Relaxed surfaces of LiPb3SiSe4Cl3 (P63)

Miller indices refer to the conventional cell with roughly a = 10.9 Å, c = 6.3 Å. A slab's termination, or an adsorbate's site, needn't be the most stable one. Unless it was free, the lattice is the bulk crystal's, which may come from another functional.

A (10-10) slab (12 Cl, 4 Li, 12 Pb, 16 Se and 4 Si atoms), relaxed in r2SCAN with the first 25 atoms held:
48
Lattice="6.2486 0 0 0 10.8738 0 0 0 32.8622" pbc="T T F"
Se 5.093 1.991 11.745
Se 5.093 9.233 12.351
Se 1.969 7.077 12.787
Se 1.969 3.446 13.394
Pb 0.499 0.486 13.646
Si 1.129 5.437 14.139
Se 5.126 5.437 14.139
Pb 3.623 7.972 15.041
Cl 4.147 0.419 15.25
Pb 3.623 3.388 15.883
Cl 1.023 9.327 15.901
Se 1.969 5.787 16.235
Cl 1.023 1.966 16.627
Li 2.469 0 17.278
Li 5.593 0 17.278
Cl 4.147 8.908 17.929
Se 5.093 5.087 18.32
Cl 4.147 1.547 18.655
Pb 0.499 7.485 18.673
Cl 1.023 10.454 19.306
Pb 0.499 2.902 19.515
Se 2.002 5.437 20.417
Si 4.254 5.437 20.417
Pb 3.623 10.388 20.91
Se 5.093 7.428 21.162
Cl 0.932 6.968 7.301
Cl 4.223 3.745 8.288
Li 2.545 5.625 8.277
Li 5.636 5.61 8.326
Se 4.965 10.516 8.863
Pb 0.324 2.027 9.308
Cl 4.089 7.076 9.417
Cl 1.006 4.893 10.044
Pb 0.482 8.427 9.975
Se 1.984 0.044 11.011
Si 4.238 10.852 10.988
Pb 3.663 4.964 11.551
Se 5.059 3.769 21.771
Se 2.058 1.658 22.24
Se 1.957 8.871 22.882
Pb 0.327 5.781 23.193
Se 5.202 0.234 23.454
Si 1.2 0.034 23.611
Pb 3.384 2.822 24.527
Cl 4.094 5.927 24.547
Pb 3.865 9.068 24.976
Cl 0.9 3.739 25.153
Se 1.996 0.292 25.715

A (10-10) slab (12 Cl, 4 Li, 12 Pb, 16 Se and 4 Si atoms), relaxed in r2SCAN:
48
Lattice="6.2486 0 0 0 10.8738 0 0 0 33.2539" pbc="T T F"
Cl 4.354 8.778 7.673
Li 5.384 10.75 7.881
Se 5.035 5.061 8.259
Cl 4.224 1.621 8.733
Pb 0.382 7.474 8.674
Cl 0.987 10.441 9.227
Pb 0.496 2.981 9.531
Si 4.285 5.427 10.363
Se 2.042 5.432 10.468
Pb 3.536 10.398 10.744
Se 5.11 7.441 11.101
Se 5.171 3.809 11.734
Se 1.973 1.622 12.125
Se 1.968 8.872 12.748
Pb 0.554 5.968 13.053
Se 5.115 10.862 13.428
Si 1.116 10.86 13.479
Pb 3.633 2.502 14.383
Cl 4.134 5.865 14.585
Cl 1.034 3.901 15.245
Pb 3.631 8.838 15.209
Se 1.953 0.349 15.575
Cl 1.029 7.408 15.998
Li 2.474 5.439 16.628
Li 5.598 5.434 16.626
Cl 4.153 3.466 17.255
Se 5.078 10.525 17.678
Pb 0.507 2.036 18.045
Cl 4.158 6.973 18.009
Cl 1.009 5.009 18.668
Pb 0.509 8.372 18.871
Se 1.991 0.012 19.826
Si 4.24 0.014 19.775
Pb 3.679 4.906 20.201
Se 5.092 2.002 20.506
Se 5.098 9.251 21.129
Se 2.046 7.065 21.519
Se 1.986 3.433 22.153
Pb 0.412 0.476 22.509
Se 5.167 5.442 22.786
Si 1.161 5.447 22.891
Pb 3.62 7.893 23.723
Cl 4.112 0.433 24.027
Cl 1.1 9.253 24.521
Pb 3.506 3.4 24.58
Se 1.911 5.813 24.995
Li 2.259 0.124 25.373
Cl 1.229 2.096 25.581

A (21-31) slab (24 Cl, 8 Li, 24 Pb, 32 Se and 8 Si atoms), relaxed in r2SCAN with the first 37 atoms held:
96
Lattice="12.5413 0 0 -1.5126 16.4964 0 0 0 27.6214" pbc="T T F"
Cl 5.657 6.968 11.348
Si -0.519 11.492 11.463
Cl 7.577 3.758 11.586
Li 8.198 6.206 11.611
Pb 3.128 8.662 11.619
Cl 8.703 8.819 11.751
Se 0.789 13.33 11.834
Si 4.151 1.236 11.979
Cl 10.623 5.609 11.989
Cl 5.441 10.611 12.204
Pb 4.088 13.35 12.155
Se 2.007 0.594 12.44
Pb 8.583 11.716 12.717
Pb 5.107 4.563 13.193
Li 6.641 8.43 13.157
Se 8.581 0.143 13.395
Se 10.031 14.338 13.442
Se 11.301 10.75 13.501
Pb 9.601 2.929 13.756
Se 0.923 7.622 13.865
Se 5.155 1.734 13.971
Se 2.16 4.082 13.957
Cl 7.725 6.414 14.226
Pb 10.561 7.617 14.291
Cl 2.544 11.416 14.441
Si 8.909 15.941 14.556
Cl 4.464 8.206 14.679
Li 5.085 10.654 14.704
Pb 0.015 13.11 14.712
Cl 5.589 13.268 14.843
Se 11.73 1.282 14.926
Si 1.038 5.684 15.072
Cl 7.51 10.057 15.081
Pb 2.487 1.302 15.247
Cl 2.328 15.059 15.296
Se 11.435 5.043 15.533
Pb 5.469 16.164 15.81
Se 0.97 7.555 7.08
Se 4.015 5.397 7.171
Se 5.603 15.036 7.622
Se 6.996 11.553 7.805
Pb 1.582 10.253 7.888
Cl 8.073 2.696 8.273
Si 2.791 6.84 8.274
Pb 2.927 15.181 8.519
Cl 9.173 15.915 8.47
Cl 11.563 4.21 8.603
Li 11.644 1.569 8.671
Se 3.899 8.874 8.692
Cl 1.349 1.202 8.944
Si 5.832 13.105 8.863
Pb 6.162 4.63 9.022
Cl 8.292 6.616 9.025
Se 3.617 12.535 9.333
Pb 11.831 6.821 9.48
Pb 6.813 9.25 9.514
Pb 8.403 0.045 9.882
Li 9.617 3.677 9.928
Se 10.249 12.154 10.224
Se 1.979 6.215 10.358
Se 0.537 9.721 10.476
Se 4.057 3.141 10.731
Pb 11.09 14.973 10.791
Se 6.739 13.744 10.88
Cl 10.825 1.851 11.026
Pb 1.139 3.063 11.034
Se 3.91 16.141 10.99
Pb 2.017 8.996 16.215
Li 3.675 12.852 16.446
Se 8.476 2.403 16.457
Se 8.16 15.172 16.548
Se 5.516 4.713 16.674
Pb 6.829 7.53 16.894
Se 11.456 8.588 16.98
Se 10.271 12.058 17.008
Se 2.033 6.166 17.06
Cl 4.673 10.628 17.175
Cl -0.791 15.679 17.263
Pb 7.278 11.859 17.363
Pb 11.06 1.05 17.667
Si 7.435 3.984 17.738
Cl 4.196 1.074 17.752
Cl 1.506 12.621 17.777
Se 8.694 5.852 18.1
Cl 4.811 14.273 18.081
Cl 0.93 2.612 18.249
Pb 11.787 6.003 18.176
Si 10.369 10.163 18.306
Li 2.611 14.699 18.612
Li 2.025 0.513 18.74
Se 8.211 9.573 18.791
Pb 4.271 3.55 18.918
Pb -0.718 13.18 19.236
Se 6.877 3.07 19.7
Se -0.954 10.469 20.129
Cl 1.185 15.413 20.264

A (12-30) slab (18 Cl, 6 Li, 18 Pb, 24 Se and 6 Si atoms), relaxed in r2SCAN with the first 40 atoms held:
72
Lattice="6.2486 0 0 0 28.7693 0 0 0 29.2304" pbc="T T F"
Pb 3.623 0.045 11.551
Se 1.969 26.359 11.965
Se 1.969 6.583 12.073
Se 2.002 14.385 12.242
Si 4.254 14.385 12.242
Se 1.969 10.212 12.689
Cl 1.023 1.044 12.808
Cl 4.147 3.115 12.836
Cl 1.023 19.489 12.835
Cl 4.147 21.56 12.864
Se 5.093 12.392 12.982
Si 1.129 8.22 13.429
Se 5.126 8.22 13.429
Se 5.093 16.022 13.598
Se 5.093 25.015 13.706
Pb 0.499 22.56 14.12
Pb 3.623 18.901 14.329
Pb 3.623 5.713 14.406
Li 2.469 2.055 14.615
Li 5.593 2.055 14.615
Cl 1.023 4.126 14.644
Cl 4.147 28.754 14.587
Pb 0.499 27.166 14.824
Pb 0.499 13.978 14.902
Pb 3.623 10.32 15.111
Se 1.969 7.864 15.524
Se 1.969 16.857 15.633
Se 2.002 24.659 15.802
Si 4.254 24.659 15.802
Se 1.969 20.487 16.248
Cl 1.023 0.995 16.394
Cl 4.147 3.066 16.423
Cl 1.023 11.319 16.367
Cl 4.147 13.39 16.395
Se 5.093 22.667 16.542
Si 1.129 18.495 16.988
Se 5.126 18.495 16.988
Se 5.093 26.297 17.157
Se 5.093 6.52 17.265
Pb 0.499 4.065 17.679
Pb 3.814 26.957 7.653
Se 1.958 25.015 8.465
Se 1.936 28.631 8.967
Cl 3.858 21.618 9.247
Cl 0.697 19.342 9.318
Si 1.193 26.665 9.86
Se 4.96 14.629 10.095
Se 5.186 26.539 10.068
Li 2.336 20.383 10.601
Li 5.433 20.618 10.646
Pb 0.549 12.562 10.709
Pb 3.454 23.857 10.827
Pb 3.642 8.584 11.086
Pb 0.251 17.276 11.149
Cl 4.014 18.434 11.126
Cl 0.914 22.654 11.182
Cl 4.039 10.225 18.048
Cl 0.889 14.445 18.104
Pb 3.375 15.603 18.081
Pb 0.517 24.295 18.144
Pb 0.33 9.022 18.404
Pb 3.673 20.317 18.521
Li 2.309 12.261 18.584
Li 5.461 12.496 18.629
Se 1.835 18.25 19.135
Se 2.062 6.34 19.163
Si 4.317 6.214 19.371
Cl 3.821 13.537 19.913
Cl 0.734 11.261 19.984
Se 5.06 4.249 20.264
Se 5.082 7.865 20.765
Pb 0.69 5.922 21.577
